Relaxed structures: Ta5Al3

One point defect at a time was put into Ta5Al3: Al vacancy (9-fold site); Ta vacancy (11-fold site); B interstitial. The perfect cell has 32 atoms. Its lattice was held, and the atoms relaxed.

Ta5Al3 (Fmmm), relaxed in r2SCAN:
{"group": "Fmmm", "cell": {"a": 9.593, "b": 9.593, "c": 11.786}, "sites": [["Al", "8f", 0.25, 0.25, 0.25], ["Al", "8g", 0.132, 0, 0.5], ["Al", "8h", 0, 0.1319, 0], ["Ta", "8e", 0.25, 0.25, 0], ["Ta", "16m", 0, 0.1626, 0.3441], ["Ta", "16n", 0.1631, 0, 0.1557]]}

Ta5Al3 (Fmmm), relaxed in PBEsol:
{"group": "Fmmm", "cell": {"a": 9.558, "b": 9.558, "c": 11.713}, "sites": [["Al", "8f", 0.25, 0.25, 0.25], ["Al", "8g", 0.1328, 0, 0.5], ["Al", "8h", 0, 0.1328, 0], ["Ta", "8e", 0.25, 0.25, 0], ["Ta", "16m", 0, 0.1623, 0.3437], ["Ta", "16n", 0.1617, 0, 0.1567]]}

A neutral Al vacancy (9-fold site) in Ta5Al3 (Fmmm), 32-atom cell, relaxed in r2SCAN:
{"group": "Cmm2", "cell": {"a": 9.593, "b": 11.786, "c": 9.593}, "sites": [["Al", "2a", 0, 0, 0.1124], ["Al", "2a", 0, 0, 0.3801], ["Al", "2b", 0, 0.5, 0.6316], ["Al", "4c", 0.25, 0.25, 0.4991], ["Al", "4c", 0.25, 0.25, 0.9999], ["Al", "4d", 0.1322, 0.5, 0.2501], ["Al", "4d", 0.1339, 0, 0.7512], ["Ta", "4d", 0.2357, 0.5, 0.9951], ["Ta", "4d", 0.2483, 0.5, 0.5013], ["Ta", "4e", 0, 0.155, 0.5866], ["Ta", "4e", 0, 0.1572, 0.9128], ["Ta", "4e", 0, 0.3424, 0.0909], ["Ta", "4e", 0, 0.347, 0.4156], ["Ta", "8f", 0.1603, 0.3403, 0.7492], ["Ta", "8f", 0.1625, 0.156, 0.2478]]}

A neutral Al vacancy (9-fold site) in Ta5Al3 (Fmmm), 32-atom cell, relaxed in PBEsol:
{"group": "Cmm2", "cell": {"a": 9.558, "b": 11.713, "c": 9.558}, "sites": [["Al", "2a", 0, 0, 0.1108], ["Al", "2a", 0, 0, 0.3806], ["Al", "2b", 0, 0.5, 0.631], ["Al", "4c", 0.25, 0.25, 0.0003], ["Al", "4c", 0.25, 0.25, 0.4992], ["Al", "4d", 0.133, 0.5, 0.2504], ["Al", "4d", 0.1346, 0, 0.7514], ["Ta", "4d", 0.2344, 0.5, 0.9948], ["Ta", "4d", 0.2484, 0.5, 0.5014], ["Ta", "4e", 0, 0.1556, 0.5873], ["Ta", "4e", 0, 0.1584, 0.9116], ["Ta", "4e", 0, 0.3425, 0.0905], ["Ta", "4e", 0, 0.3462, 0.4149], ["Ta", "8f", 0.1594, 0.3398, 0.7499], ["Ta", "8f", 0.1617, 0.1566, 0.2479]]}

A neutral Ta vacancy (11-fold site) in Ta5Al3 (Fmmm), 32-atom cell, relaxed in r2SCAN:
31
Lattice="-3.3916 3.3916 -5.8929 3.3916 -3.3916 -5.8929 -6.7832 -6.7832 0" pbc="T T T"
Ta -6.768 -6.725 -11.74
Ta -2.186 -1.115 -9.966
Ta -4.447 -5.799 -9.922
Al -3.465 -3.399 -9.031
Al 0.022 -0.052 -8.773
Ta -4.435 -1.043 -7.858
Ta -2.293 1.098 -7.771
Ta -2.254 -5.646 -7.721
Ta -5.658 -4.6 -7.697
Ta -1.113 -2.377 -7.749
Ta -4.461 -7.853 -7.632
Ta -3.412 -3.284 -6.076
Al -7.697 -4.306 -5.952
Al -5.896 -2.505 -5.999
Al 0.849 -2.543 -5.86
Al -2.459 -0.849 -5.948
Al -4.24 0.933 -5.948
Ta -6.725 -6.768 -5.847
Al -2.394 -7.57 -5.73
Al -4.179 -5.786 -5.73
Al -1.141 -4.533 -5.447
Ta -1.115 -2.186 -4.074
Ta -4.497 -1.105 -4.126
Ta -2.279 1.113 -4.052
Ta -4.481 -7.872 -3.984
Ta -5.799 -4.447 -4.029
Al -3.399 -3.465 -3.138
Al -0.052 0.022 -2.88
Ta -2.377 -1.113 -1.856
Ta -4.6 -5.658 -1.804
Ta -3.284 -3.412 -0.183

A neutral Ta vacancy (11-fold site) in Ta5Al3 (Fmmm), 32-atom cell, relaxed in PBEsol:
31
Lattice="-3.3791 3.3791 -5.8564 3.3791 -3.3791 -5.8564 -6.7582 -6.7582 0" pbc="T T T"
Ta -6.741 -6.69 -11.657
Ta -2.182 -1.097 -9.896
Ta -4.421 -5.799 -9.843
Al -3.473 -3.38 -9.014
Al 0.023 -0.055 -8.706
Ta -4.417 -1.038 -7.818
Ta -2.245 -5.624 -7.683
Ta -5.628 -4.581 -7.654
Ta -1.111 -2.384 -7.72
Ta -2.285 1.094 -7.733
Ta -4.435 -7.814 -7.576
Ta -3.398 -3.263 -6.076
Al -5.87 -2.491 -5.959
Al -7.675 -4.296 -5.924
Al -2.437 -0.846 -5.914
Al -4.225 0.943 -5.914
Ta -6.69 -6.741 -5.801
Al 0.841 -2.538 -5.834
Al -2.369 -7.532 -5.662
Al -4.153 -5.748 -5.662
Al -1.182 -4.561 -5.351
Ta -4.472 -1.093 -4.097
Ta -4.473 -7.852 -3.958
Ta -5.799 -4.421 -3.987
Ta -1.097 -2.182 -4.039
Ta -2.272 1.107 -4.016
Al -3.38 -3.473 -3.158
Al -0.055 0.023 -2.85
Ta -2.384 -1.111 -1.864
Ta -4.581 -5.628 -1.798
Ta -3.263 -3.398 -0.219

A neutral B interstitial in Ta5Al3 (Fmmm), 32-atom cell, relaxed in r2SCAN:
33
Lattice="-3.3916 3.3916 -5.8929 3.3916 -3.3916 -5.8929 -6.7832 -6.7832 0" pbc="T T T"
Ta -2.252 -1.066 -9.96
Ta -4.369 -5.651 -9.942
Al -6.716 -6.748 -8.865
Al -3.38 -3.305 -8.79
Ta -4.473 -1.018 -7.753
Ta -2.234 1.118 -7.765
Ta -4.464 -7.886 -7.686
Ta -2.258 -5.613 -7.704
Ta -5.633 -4.472 -7.739
Ta -1.097 -2.195 -7.679
Al -7.652 -4.259 -5.952
Al -5.874 -2.404 -5.972
Al -4.247 1.016 -5.979
Ta -3.346 -10.104 -5.881
Al -2.439 -7.633 -5.872
Ta -6.764 -6.771 -5.918
Ta 0.029 -6.679 -5.913
Al -4.243 -5.868 -5.919
Al -0.91 -4.204 -5.868
Al 0.918 -2.466 -5.862
Al -2.499 -0.832 -5.886
Ta -3.434 -3.323 -5.806
Ta -4.467 -7.843 -4.059
Ta -5.768 -4.729 -4.111
Ta -2.218 1.184 -4.103
Ta -2.276 -5.633 -4.047
B -5.191 -2.718 -4.026
Ta -1.11 -2.244 -4.044
Ta -4.412 -0.766 -4.027
Al -3.416 -3.347 -2.938
Al -0.015 -0.032 -2.885
Ta -4.493 -5.674 -1.829
Ta -2.318 -1.028 -1.841

A neutral B interstitial in Ta5Al3 (Fmmm), 32-atom cell, relaxed in PBEsol:
33
Lattice="-3.3791 3.3791 -5.8564 3.3791 -3.3791 -5.8564 -6.7582 -6.7582 0" pbc="T T T"
Ta -4.34 -5.64 -9.868
Ta -2.248 -1.061 -9.893
Al -6.689 -6.724 -8.812
Al -3.365 -3.295 -8.73
Ta -2.252 -5.6 -7.663
Ta -5.618 -4.45 -7.701
Ta -4.443 -1.005 -7.719
Ta -2.223 1.105 -7.723
Ta -4.44 -7.855 -7.645
Ta -1.087 -2.186 -7.637
Al -5.851 -2.382 -5.951
Ta -6.739 -6.745 -5.882
Ta 0.029 -6.647 -5.873
Al -4.23 -5.84 -5.884
Al -7.628 -4.246 -5.915
Al -4.235 1.021 -5.946
Ta -3.332 -10.065 -5.842
Al -2.421 -7.611 -5.833
Al -0.917 -4.19 -5.832
Ta -3.428 -3.307 -5.761
Al 0.919 -2.452 -5.824
Al -2.485 -0.835 -5.847
Ta -5.755 -4.716 -4.079
Ta -2.213 1.176 -4.069
Ta -4.444 -7.808 -4.026
Ta -2.272 -5.619 -4.011
B -5.176 -2.706 -4.009
Ta -1.107 -2.243 -4.009
Ta -4.391 -0.755 -3.996
Al -3.406 -3.339 -2.915
Al -0.017 -0.04 -2.864
Ta -4.478 -5.663 -1.829
Ta -2.321 -1.016 -1.842
